Relaxed surfaces of K4Zn7Sn6Sb10 (R3c)

Miller indices refer to the conventional cell with roughly a = 16.6 Å, c = 20.4 Å. A slab's termination, or an adsorbate's site, needn't be the most stable one. Unless it was free, the lattice is the bulk crystal's, which may come from another functional.

A (12-32) slab (24 K, 60 Sb, 36 Sn and 42 Zn atoms), relaxed in r2SCAN with the first 54 atoms held:
162
Lattice="16.7184 0 0 0.0211 20.4541 0 0 0 29.4273" pbc="T T F"
Sb 12.008 5.582 12.602
Sn 4.769 15.862 12.63
K 2.202 5.1 12.756
Zn 14.712 5.157 12.833
Sb 0.998 8.951 12.842
Sn 15.812 19.271 12.814
Zn 2.183 15.334 12.87
K 14.639 15.465 12.854
Zn 0.055 11.399 13.029
Zn 16.714 1.252 13.058
Zn 5.443 18.298 13.304
Zn 5.433 7.99 13.361
Zn 11.413 8.06 13.375
Zn 11.424 18.287 13.375
Sb 9.958 3.855 13.609
Sn 14.254 11.575 13.709
Sb 6.787 14.079 13.676
Sb 2.525 1.351 13.774
Sb 1.009 17.488 14.038
Sn 15.801 7.204 14.117
Sb 7.321 9.682 14.064
Sb 9.477 19.966 14.072
Sb 15.135 2.929 14.329
Sb 5.742 5.543 14.274
Sb 1.61 13.092 14.31
Sb 11.052 15.81 14.28
Sn 3.288 8.908 14.576
Sb 13.578 8.943 14.622
Sn 3.299 19.138 14.574
Sb 13.589 19.17 14.622
Sb 7.331 18.397 15.134
Zn 10.532 1.751 15.244
Sb 9.467 8.158 15.191
K 10.572 11.873 15.2
Zn 6.364 11.926 15.279
K 6.269 1.693 15.362
Sn 8.391 5.499 15.386
Sn 8.4 15.729 15.387
Sb 3.66 11.568 15.603
Sn 13.117 1.349 15.662
Sb 14.112 13.157 16.122
Sb 2.682 2.923 16.162
K 0.004 0.002 16.44
K 12.573 5.24 16.421
K 0.015 10.229 16.44
Zn 0.066 16.85 16.409
Sn 0.03 3.994 16.455
Zn 4.237 5.161 16.503
Zn 0.006 6.623 16.494
Sn 0.042 14.221 16.452
Zn 12.607 15.387 16.504
K 4.224 15.283 16.551
Sb 2.535 7.266 16.825
Sn 14.264 17.433 16.801
Sn 7.512 5.351 7.579
Sb 3.581 12.282 7.837
Sb 9.299 15.649 7.818
Sn 13.227 2.098 7.922
Zn 8.536 7.657 8.413
Zn 8.119 17.924 8.438
K 6.154 1.965 8.501
K 10.607 12.109 8.461
Zn 10.734 1.65 8.586
Zn 6.073 11.936 8.562
Sn 5.563 18.591 8.737
Zn 13.905 4.383 8.944
Sb 11.083 8.308 8.926
Sb 15.739 16.51 9.044
Sb 1.206 6.306 9.119
Sb 1.754 10.669 9.112
Zn 3.109 14.498 9.076
Sb 14.976 0.438 9.166
Sb 9.436 3.887 9.225
Zn 3.061 4.475 9.246
Zn 13.898 14.685 9.185
Sn 7.405 14.102 9.266
Sb 2.719 1.916 9.37
Sb 6.872 9.569 9.414
Sb 14.115 12.124 9.387
Sb 9.911 19.743 9.448
K 1.89 18.839 9.517
Sb 5.462 5.514 9.681
Sn 11.694 5.613 9.728
Sn 11.496 15.714 9.666
Sb 5.217 15.912 9.782
K 14.835 8.539 10.002
Sn 0.171 2.079 10.522
Sb 15.953 4.809 10.462
Zn 2.149 8.365 10.482
Sb 0.966 15.029 10.479
Zn 14.753 18.522 10.481
Sn 16.68 12.365 10.551
Sn 4.828 8.092 10.761
Sb 11.993 18.32 10.763
Sb 5.763 19.966 11.309
Sb 11.019 9.751 11.383
Sn 8.405 0.521 11.593
Zn 4.156 1.765 11.63
Zn 8.453 3.165 11.561
Sn 8.336 10.768 11.576
Zn 12.661 12.026 11.626
Zn 8.329 13.417 11.648
K 8.437 6.744 11.698
K 8.355 17 11.713
K 4.223 11.867 11.813
K 12.519 1.512 11.929
Sn 5.906 3.785 11.964
Sb 10.875 14.076 12.002
K 6.24 8.403 17.435
Sn 13.114 9.13 17.444
K 10.483 18.588 17.437
Sb 3.607 19.294 17.401
Zn 6.273 18.725 17.598
Sb 9.43 2.015 17.717
Zn 10.528 8.472 17.672
Sn 7.36 12.428 17.682
Zn 8.403 4.418 17.787
Zn 8.359 14.841 17.845
Zn 13.801 1.214 18.188
Zn 3.091 11.494 18.213
Zn 13.952 11.539 18.246
Zn 3.086 1.319 18.327
Sn 5.89 4.513 18.527
Sb 15.213 7.414 18.519
Sb 1.556 17.604 18.462
Sb 10.875 14.903 18.593
Sn 7.319 0.369 18.823
Sb 9.371 10.686 18.788
Sb 15.696 2.892 18.888
Sb 1.134 13.16 18.867
Sb 9.972 6.17 18.994
Sb 2.727 9.004 19.089
Sb 6.732 16.509 19.053
Sb 14.183 19.21 19.072
Zn 14.32 5.141 19.546
Sn 11.727 2.095 19.569
Sn 11.639 12.282 19.586
Sb 5.191 12.413 19.6
Zn 2.539 15.391 19.618
K 14.533 15.152 19.707
K 2.362 4.939 19.795
Sb 5.212 2.059 19.867
Sb 1.093 1.453 20.14
Sb 15.796 11.669 20.133
Sn 0.114 8.923 20.518
Sn 0.055 19.184 20.517
Sb 11.929 4.816 20.6
Sb 5.905 6.346 20.745
Zn 12.085 19.013 20.701
K 12.291 8.461 20.832
Zn 4.873 8.804 20.789
Sn 4.874 15.039 20.787
K 4.39 18.887 20.825
Zn 9.087 20.33 20.779
Zn 7.742 10.164 20.858
Sb 10.837 16.66 20.874
Sn 8.418 7.475 21.069
Sn 8.239 17.774 21.121
K 8.412 3.435 21.182
K 8.28 13.72 21.211
Sb 11.16 0.67 21.975
Sn 5.619 10.978 22.092

A (12-32) slab (24 K, 60 Sb, 36 Sn and 42 Zn atoms), relaxed in r2SCAN with the first 54 atoms held:
162
Lattice="16.7184 0 0 0.0211 20.4541 0 0 0 29.4273" pbc="T T F"
Sb 12.008 5.582 12.602
Sn 4.769 15.862 12.63
K 2.202 5.1 12.756
Zn 14.712 5.157 12.833
Sb 0.998 8.951 12.842
Sn 15.812 19.271 12.814
Zn 2.183 15.334 12.87
K 14.639 15.465 12.854
Zn 0.055 11.399 13.029
Zn 16.714 1.252 13.058
Zn 5.443 18.298 13.304
Zn 5.433 7.99 13.361
Zn 11.413 8.06 13.375
Zn 11.424 18.287 13.375
Sb 9.958 3.855 13.609
Sn 14.254 11.575 13.709
Sb 6.787 14.079 13.676
Sb 2.525 1.351 13.774
Sb 1.009 17.488 14.038
Sn 15.801 7.204 14.117
Sb 7.321 9.682 14.064
Sb 9.477 19.966 14.072
Sb 15.135 2.929 14.329
Sb 5.742 5.543 14.274
Sb 1.61 13.092 14.31
Sb 11.052 15.81 14.28
Sn 3.288 8.908 14.576
Sb 13.578 8.943 14.622
Sn 3.299 19.138 14.574
Sb 13.589 19.17 14.622
Sb 7.331 18.397 15.134
Zn 10.532 1.751 15.244
Sb 9.467 8.158 15.191
K 10.572 11.873 15.2
Zn 6.364 11.926 15.279
K 6.269 1.693 15.362
Sn 8.391 5.499 15.386
Sn 8.4 15.729 15.387
Sb 3.66 11.568 15.603
Sn 13.117 1.349 15.662
Sb 14.112 13.157 16.122
Sb 2.682 2.923 16.162
K 0.004 0.002 16.44
K 12.573 5.24 16.421
K 0.015 10.229 16.44
Zn 0.066 16.85 16.409
Sn 0.03 3.994 16.455
Zn 4.237 5.161 16.503
Zn 0.006 6.623 16.494
Sn 0.042 14.221 16.452
Zn 12.607 15.387 16.504
K 4.224 15.283 16.551
Sb 2.535 7.266 16.825
Sn 14.264 17.433 16.801
Sn 7.497 5.358 7.59
Sb 3.571 12.284 7.827
Sb 9.299 15.638 7.82
Sn 13.222 2.092 7.921
Zn 8.527 7.663 8.42
Zn 8.131 17.916 8.441
K 6.146 1.969 8.501
K 10.598 12.097 8.46
Zn 10.73 1.653 8.584
Zn 6.053 11.933 8.568
Sn 5.575 18.585 8.742
Zn 13.901 4.377 8.943
Sb 11.079 8.304 8.925
Sb 15.737 16.511 9.049
Sb 1.197 6.313 9.107
Sb 1.733 10.665 9.091
Zn 3.104 14.493 9.076
Sb 14.976 0.439 9.166
Sb 9.428 3.888 9.221
Zn 3.049 4.48 9.245
Zn 13.896 14.686 9.18
Sn 7.401 14.094 9.269
Sb 2.714 1.921 9.373
Sb 6.869 9.572 9.422
Sb 14.108 12.126 9.377
Sb 9.908 19.745 9.446
K 1.889 18.842 9.54
Sb 5.453 5.514 9.697
Sn 11.689 5.609 9.728
Sn 11.495 15.714 9.668
Sb 5.216 15.906 9.782
K 14.858 8.548 9.937
Sn 0.164 2.087 10.522
Sb 15.947 4.815 10.459
Zn 2.151 8.369 10.476
Sn 16.672 12.357 10.543
Sb 0.961 15.024 10.482
Zn 14.749 18.524 10.481
Sn 4.823 8.097 10.77
Sb 11.989 18.322 10.763
Sb 5.761 19.968 11.311
Sb 11.024 9.749 11.381
Sn 8.402 0.52 11.595
Zn 4.151 1.764 11.628
Zn 8.456 3.164 11.56
Sn 8.341 10.764 11.579
Zn 12.667 12.025 11.622
K 8.432 6.752 11.701
Zn 8.331 13.412 11.652
K 8.356 16.995 11.715
K 4.189 11.848 11.799
K 12.53 1.518 11.927
Sn 5.906 3.779 11.971
Sb 10.875 14.075 12.002
K 6.25 8.417 17.445
Sn 13.119 9.132 17.442
K 10.487 18.569 17.434
Sb 3.612 19.297 17.402
Zn 6.277 18.724 17.599
Sb 9.433 2.02 17.717
Zn 10.535 8.477 17.665
Sn 7.373 12.425 17.674
Zn 8.407 4.424 17.791
Zn 8.386 14.832 17.846
Zn 13.799 1.217 18.19
Zn 3.092 11.488 18.214
Zn 3.087 1.32 18.325
Zn 13.906 11.553 18.256
Sn 5.892 4.519 18.528
Sb 15.209 7.412 18.516
Sb 1.555 17.614 18.463
Sb 10.898 14.885 18.609
Sn 7.324 0.371 18.822
Sb 9.388 10.687 18.778
Sb 15.694 2.895 18.89
Sb 1.131 13.152 18.866
Sb 9.969 6.183 18.996
Sb 6.743 16.5 19.042
Sb 2.721 9.001 19.092
Sb 14.18 19.212 19.071
Sn 11.727 2.105 19.572
Zn 14.318 5.146 19.551
Sb 5.202 12.4 19.595
Zn 2.52 15.387 19.602
Sn 11.633 12.284 19.695
K 14.514 15.141 19.71
K 2.363 4.949 19.797
Sb 5.216 2.061 19.863
Sb 1.093 1.458 20.137
Sb 15.777 11.682 20.129
Sn 0.101 8.937 20.508
Sn 0.052 19.192 20.512
Sb 11.924 4.825 20.6
Sn 4.867 15.033 20.75
Zn 12.084 19.023 20.702
Sb 5.897 6.34 20.755
K 12.265 8.505 20.832
Zn 4.867 8.798 20.791
Zn 7.748 10.174 20.828
K 4.402 18.886 20.826
Zn 9.091 20.338 20.778
Sb 10.827 16.677 20.863
Sn 8.406 7.486 21.074
Sn 8.23 17.786 21.112
K 8.413 3.443 21.188
K 8.3 13.716 21.216
Sb 11.161 0.679 21.979
Sn 5.631 10.967 22.09
